Relaxed structures from a DFT study of TiCl4 adsorbed on diamond(100)-(2×1), with one H on each dimer atom

They can include metastable forms and reference structures, such as a clean host or a free molecule. Learned potentials proposed many of the starting structures, and made any amorphous part.

A slab (C128Cl4H32Ti), relaxed in r2SCAN+rVV10 with the first 64 atoms held:
165
Lattice="10.0616 0 0 0 10.0616 0 0 0 29" pbc="T T F"
H 0 0.053 5.001
H 2.515 0.054 5
H 5.031 0.055 5
H 7.546 0.054 5
H 0 2.539 5.028
H 2.516 2.54 5.028
H 5.031 2.541 5.029
H 7.546 2.54 5.028
H 0 5.085 5
H 2.516 5.085 5
H 5.031 5.085 5.001
H 7.546 5.085 5
H 0 7.57 5.028
H 2.517 7.57 5.029
H 5.031 7.57 5.028
H 7.545 7.57 5.029
C 0 0.473 6.012
C 2.515 0.473 6.011
C 5.031 0.474 6.012
C 7.546 0.473 6.011
C 0 2.096 6.029
C 2.515 2.097 6.029
C 5.031 2.097 6.03
C 7.546 2.097 6.029
C 0 5.504 6.012
C 2.515 5.504 6.012
C 5.031 5.504 6.012
C 7.546 5.504 6.012
C 0 7.127 6.03
C 2.516 7.127 6.03
C 5.031 7.127 6.029
C 7.546 7.127 6.03
C 1.258 0.11 6.818
C 3.773 0.11 6.818
C 6.288 0.11 6.818
C 8.804 0.11 6.818
C 1.258 2.446 6.843
C 3.773 2.446 6.844
C 6.289 2.446 6.844
C 8.804 2.446 6.843
C 1.258 5.141 6.818
C 3.773 5.141 6.819
C 6.288 5.141 6.819
C 8.804 5.141 6.818
C 1.258 7.477 6.843
C 3.774 7.477 6.843
C 6.288 7.477 6.843
C 8.804 7.477 6.843
C 1.258 3.808 7.638
C 3.773 3.808 7.638
C 6.289 3.808 7.638
C 8.804 3.808 7.638
C 1.258 8.839 7.638
C 3.773 8.839 7.638
C 6.288 8.839 7.638
C 8.804 8.839 7.638
C 1.258 1.258 7.823
C 3.773 1.258 7.823
C 6.288 1.258 7.823
C 8.804 1.258 7.823
C 1.258 6.289 7.823
C 3.773 6.289 7.824
C 6.288 6.289 7.824
C 8.804 6.289 7.823
C 0 3.808 8.563
C 2.515 3.809 8.563
C 5.031 3.808 8.563
C 7.546 3.809 8.563
C 0 8.839 8.563
C 2.515 8.839 8.563
C 5.031 8.839 8.563
C 7.546 8.839 8.563
C 0 1.261 8.675
C 2.515 1.261 8.675
C 5.031 1.261 8.675
C 7.546 1.261 8.675
C 0 6.292 8.675
C 2.515 6.292 8.675
C 5.031 6.292 8.675
C 7.546 6.292 8.675
C 0 2.556 9.457
C 2.515 2.556 9.457
C 5.031 2.556 9.457
C 7.546 2.556 9.457
C 0 7.587 9.456
C 2.515 7.586 9.457
C 5.031 7.587 9.457
C 7.546 7.587 9.456
C 0 0.008 9.569
C 2.515 0.008 9.569
C 5.031 0.008 9.569
C 7.546 0.008 9.569
C 0 5.039 9.569
C 2.515 5.039 9.569
C 5.031 5.039 9.569
C 7.546 5.039 9.569
C 1.258 2.558 10.308
C 3.773 2.558 10.308
C 6.289 2.558 10.308
C 8.804 2.558 10.308
C 1.258 7.589 10.308
C 3.773 7.589 10.308
C 6.289 7.589 10.307
C 8.804 7.589 10.307
C 1.258 0.009 10.494
C 3.773 0.009 10.494
C 6.289 0.009 10.494
C 8.804 0.009 10.494
C 1.258 5.04 10.494
C 3.773 5.04 10.495
C 6.288 5.04 10.494
C 8.804 5.04 10.494
C 1.258 1.371 11.29
C 3.773 1.371 11.289
C 6.288 1.371 11.289
C 8.804 1.371 11.289
C 1.258 3.707 11.313
C 3.773 3.707 11.313
C 6.288 3.707 11.313
C 8.804 3.707 11.313
C 1.258 6.402 11.29
C 3.773 6.402 11.29
C 6.289 6.402 11.288
C 8.804 6.402 11.287
C 1.258 8.738 11.313
C 3.773 8.738 11.312
C 6.289 8.738 11.312
C 8.804 8.737 11.313
C 0 1.721 12.103
C 2.516 1.721 12.103
C 5.03 1.721 12.102
C 7.546 1.721 12.102
C 0 3.344 12.12
C 2.515 3.344 12.12
C 5.031 3.344 12.12
C 7.546 3.344 12.12
C 0 6.752 12.102
C 2.515 6.753 12.103
C 5.032 6.753 12.103
C 7.547 6.751 12.099
C 0 8.375 12.12
C 2.515 8.376 12.119
C 5.032 8.375 12.118
C 7.546 8.373 12.119
H -0.001 1.28 13.105
H 2.517 1.28 13.105
H 5.029 1.279 13.103
H 7.546 1.279 13.104
H 0 3.763 13.131
H 2.516 3.763 13.131
H 5.031 3.763 13.132
H 7.546 3.764 13.131
H 2.516 6.312 13.105
H 5.032 6.311 13.105
H 7.547 6.306 13.098
H 10.06 6.311 13.105
H -0.001 8.794 13.131
H 2.515 8.796 13.13
H 5.03 8.801 13.126
H 7.547 8.793 13.131
Cl 6.098 0.251 15.626
Cl 3.716 7.663 15.697
Cl 7.191 6.941 15.828
Ti 5.646 8.343 16.436
Cl 5.59 8.455 18.605

A slab (C128Cl4H32Ti), relaxed in r2SCAN+rVV10 with the first 64 atoms held:
165
Lattice="10.0616 0 0 0 10.0616 0 0 0 29" pbc="T T F"
H 0 0.053 5.001
H 2.515 0.054 5
H 5.031 0.055 5
H 7.546 0.054 5
H 0 2.539 5.028
H 2.516 2.54 5.028
H 5.031 2.541 5.029
H 7.546 2.54 5.028
H 0 5.085 5
H 2.516 5.085 5
H 5.031 5.085 5.001
H 7.546 5.085 5
H 0 7.57 5.028
H 2.517 7.57 5.029
H 5.031 7.57 5.028
H 7.545 7.57 5.029
C 0 0.473 6.012
C 2.515 0.473 6.011
C 5.031 0.474 6.012
C 7.546 0.473 6.011
C 0 2.096 6.029
C 2.515 2.097 6.029
C 5.031 2.097 6.03
C 7.546 2.097 6.029
C 0 5.504 6.012
C 2.515 5.504 6.012
C 5.031 5.504 6.012
C 7.546 5.504 6.012
C 0 7.127 6.03
C 2.516 7.127 6.03
C 5.031 7.127 6.029
C 7.546 7.127 6.03
C 1.258 0.11 6.818
C 3.773 0.11 6.818
C 6.288 0.11 6.818
C 8.804 0.11 6.818
C 1.258 2.446 6.843
C 3.773 2.446 6.844
C 6.289 2.446 6.844
C 8.804 2.446 6.843
C 1.258 5.141 6.818
C 3.773 5.141 6.819
C 6.288 5.141 6.819
C 8.804 5.141 6.818
C 1.258 7.477 6.843
C 3.774 7.477 6.843
C 6.288 7.477 6.843
C 8.804 7.477 6.843
C 1.258 3.808 7.638
C 3.773 3.808 7.638
C 6.289 3.808 7.638
C 8.804 3.808 7.638
C 1.258 8.839 7.638
C 3.773 8.839 7.638
C 6.288 8.839 7.638
C 8.804 8.839 7.638
C 1.258 1.258 7.823
C 3.773 1.258 7.823
C 6.288 1.258 7.823
C 8.804 1.258 7.823
C 1.258 6.289 7.823
C 3.773 6.289 7.824
C 6.288 6.289 7.824
C 8.804 6.289 7.823
C 0 3.809 8.563
C 2.515 3.809 8.563
C 5.031 3.809 8.563
C 7.546 3.809 8.563
C 0 8.839 8.563
C 2.515 8.839 8.563
C 5.031 8.839 8.563
C 7.546 8.839 8.563
C 0 1.261 8.675
C 2.515 1.261 8.675
C 5.031 1.261 8.675
C 7.546 1.261 8.675
C 0 6.292 8.675
C 2.515 6.292 8.675
C 5.031 6.292 8.675
C 7.546 6.292 8.675
C 0 2.555 9.457
C 2.515 2.556 9.456
C 5.031 2.556 9.456
C 7.546 2.556 9.456
C 0 7.587 9.457
C 2.515 7.587 9.457
C 5.031 7.587 9.457
C 7.546 7.587 9.457
C 0 0.008 9.569
C 2.515 0.008 9.569
C 5.031 0.008 9.569
C 7.546 0.008 9.569
C 0 5.039 9.569
C 2.515 5.039 9.569
C 5.031 5.039 9.569
C 7.546 5.039 9.569
C 1.258 2.558 10.308
C 3.773 2.558 10.307
C 6.289 2.558 10.307
C 8.804 2.558 10.308
C 1.258 7.589 10.308
C 3.773 7.589 10.308
C 6.288 7.589 10.309
C 8.804 7.589 10.309
C 1.258 0.009 10.495
C 3.773 0.009 10.494
C 6.289 0.009 10.494
C 8.804 0.009 10.494
C 1.258 5.04 10.494
C 3.773 5.04 10.494
C 6.288 5.04 10.495
C 8.804 5.04 10.494
C 1.258 1.371 11.29
C 3.773 1.371 11.288
C 6.289 1.371 11.287
C 8.804 1.371 11.289
C 1.258 3.707 11.312
C 3.773 3.707 11.313
C 6.289 3.707 11.313
C 8.804 3.707 11.313
C 1.258 6.402 11.289
C 3.773 6.402 11.289
C 6.288 6.402 11.29
C 8.804 6.402 11.29
C 1.258 8.738 11.313
C 3.773 8.738 11.313
C 6.288 8.738 11.313
C 8.804 8.738 11.313
C 0 1.722 12.103
C 2.516 1.722 12.103
C 5.031 1.72 12.1
C 7.546 1.721 12.102
C 0 3.345 12.119
C 2.516 3.344 12.118
C 5.031 3.342 12.12
C 7.546 3.344 12.12
C 0 6.752 12.103
C 2.515 6.752 12.102
C 5.031 6.752 12.103
C 7.546 6.752 12.103
C 0 8.375 12.12
C 2.515 8.375 12.12
C 5.031 8.375 12.12
C 7.546 8.375 12.12
H 0 1.281 13.105
H 2.516 1.28 13.105
H 5.032 1.276 13.099
H 7.545 1.28 13.105
H -0.001 3.766 13.129
H 2.514 3.77 13.126
H 5.031 3.761 13.132
H 7.546 3.763 13.131
H 0.001 6.31 13.105
H 2.514 6.31 13.103
H 5.031 6.31 13.105
H 7.546 6.311 13.105
H 0 8.794 13.131
H 2.516 8.794 13.132
H 5.03 8.795 13.132
H 7.546 8.794 13.131
Cl 3.545 5.245 15.628
Cl 1.084 2.671 15.69
Cl 4.53 1.837 15.821
Ti 3.032 3.288 16.432
Cl 2.973 3.396 18.601

A slab (C128Cl4H32Ti), relaxed in r2SCAN+rVV10 with the first 64 atoms held:
165
Lattice="10.0616 0 0 0 10.0616 0 0 0 29" pbc="T T F"
H 0 0.053 5.001
H 2.515 0.054 5
H 5.031 0.055 5
H 7.546 0.054 5
H 0 2.539 5.028
H 2.516 2.54 5.028
H 5.031 2.541 5.029
H 7.546 2.54 5.028
H 0 5.085 5
H 2.516 5.085 5
H 5.031 5.085 5.001
H 7.546 5.085 5
H 0 7.57 5.028
H 2.517 7.57 5.029
H 5.031 7.57 5.028
H 7.545 7.57 5.029
C 0 0.473 6.012
C 2.515 0.473 6.011
C 5.031 0.474 6.012
C 7.546 0.473 6.011
C 0 2.096 6.029
C 2.515 2.097 6.029
C 5.031 2.097 6.03
C 7.546 2.097 6.029
C 0 5.504 6.012
C 2.515 5.504 6.012
C 5.031 5.504 6.012
C 7.546 5.504 6.012
C 0 7.127 6.03
C 2.516 7.127 6.03
C 5.031 7.127 6.029
C 7.546 7.127 6.03
C 1.258 0.11 6.818
C 3.773 0.11 6.818
C 6.288 0.11 6.818
C 8.804 0.11 6.818
C 1.258 2.446 6.843
C 3.773 2.446 6.844
C 6.289 2.446 6.844
C 8.804 2.446 6.843
C 1.258 5.141 6.818
C 3.773 5.141 6.819
C 6.288 5.141 6.819
C 8.804 5.141 6.818
C 1.258 7.477 6.843
C 3.774 7.477 6.843
C 6.288 7.477 6.843
C 8.804 7.477 6.843
C 1.258 3.808 7.638
C 3.773 3.808 7.638
C 6.289 3.808 7.638
C 8.804 3.808 7.638
C 1.258 8.839 7.638
C 3.773 8.839 7.638
C 6.288 8.839 7.638
C 8.804 8.839 7.638
C 1.258 1.258 7.823
C 3.773 1.258 7.823
C 6.288 1.258 7.823
C 8.804 1.258 7.823
C 1.258 6.289 7.823
C 3.773 6.289 7.824
C 6.288 6.289 7.824
C 8.804 6.289 7.823
C 0 3.808 8.563
C 2.515 3.808 8.564
C 5.031 3.808 8.563
C 7.546 3.808 8.563
C 0 8.839 8.563
C 2.515 8.839 8.563
C 5.031 8.839 8.564
C 7.546 8.839 8.563
C 0 1.26 8.675
C 2.516 1.26 8.675
C 5.031 1.26 8.675
C 7.546 1.26 8.675
C 0 6.291 8.675
C 2.515 6.291 8.675
C 5.031 6.291 8.675
C 7.546 6.291 8.675
C 0 2.555 9.457
C 2.515 2.555 9.457
C 5.031 2.555 9.457
C 7.546 2.555 9.457
C 0 7.586 9.457
C 2.515 7.586 9.457
C 5.031 7.586 9.457
C 7.546 7.586 9.457
C 0 0.008 9.569
C 2.516 0.008 9.569
C 5.031 0.008 9.569
C 7.546 0.008 9.569
C 0 5.039 9.569
C 2.515 5.039 9.569
C 5.031 5.039 9.569
C 7.546 5.039 9.569
C 1.258 2.558 10.308
C 3.773 2.558 10.308
C 6.288 2.558 10.308
C 8.804 2.558 10.308
C 1.258 7.588 10.308
C 3.773 7.589 10.308
C 6.289 7.589 10.308
C 8.804 7.588 10.308
C 1.258 0.008 10.494
C 3.773 0.008 10.495
C 6.288 0.008 10.495
C 8.804 0.008 10.494
C 1.258 5.039 10.494
C 3.773 5.039 10.494
C 6.289 5.039 10.494
C 8.804 5.039 10.494
C 1.258 1.37 11.289
C 3.773 1.371 11.29
C 6.288 1.37 11.29
C 8.804 1.37 11.289
C 1.258 3.706 11.313
C 3.773 3.706 11.314
C 6.288 3.706 11.313
C 8.804 3.706 11.313
C 1.258 6.401 11.289
C 3.773 6.401 11.289
C 6.288 6.401 11.288
C 8.804 6.401 11.289
C 1.258 8.737 11.312
C 3.773 8.737 11.314
C 6.288 8.737 11.314
C 8.804 8.737 11.312
C 0 1.721 12.103
C 2.515 1.721 12.103
C 5.031 1.721 12.103
C 7.546 1.721 12.103
C 0 3.343 12.119
C 2.515 3.343 12.12
C 5.031 3.344 12.12
C 7.546 3.343 12.119
C 0 6.753 12.103
C 2.515 6.752 12.103
C 5.03 6.75 12.101
C 7.546 6.752 12.102
C 0.001 8.376 12.117
C 2.515 8.374 12.12
C 5.031 8.373 12.12
C 7.546 8.374 12.12
H -0.001 1.28 13.105
H 2.515 1.28 13.105
H 5.031 1.28 13.105
H 7.547 1.28 13.105
H 0.001 3.763 13.13
H 2.514 3.763 13.131
H 5.032 3.764 13.131
H 7.545 3.763 13.13
H 0.001 6.313 13.106
H 2.515 6.311 13.105
H 5.029 6.306 13.101
H 7.545 6.305 13.102
H 0.001 8.797 13.126
H 2.514 8.793 13.131
H 5.031 8.791 13.132
H 7.546 8.795 13.131
Cl 8.732 4.849 15.636
Cl 5.982 7.107 15.75
Cl 9.308 8.355 15.849
Ti 8.002 6.726 16.462
Cl 7.982 6.594 18.631
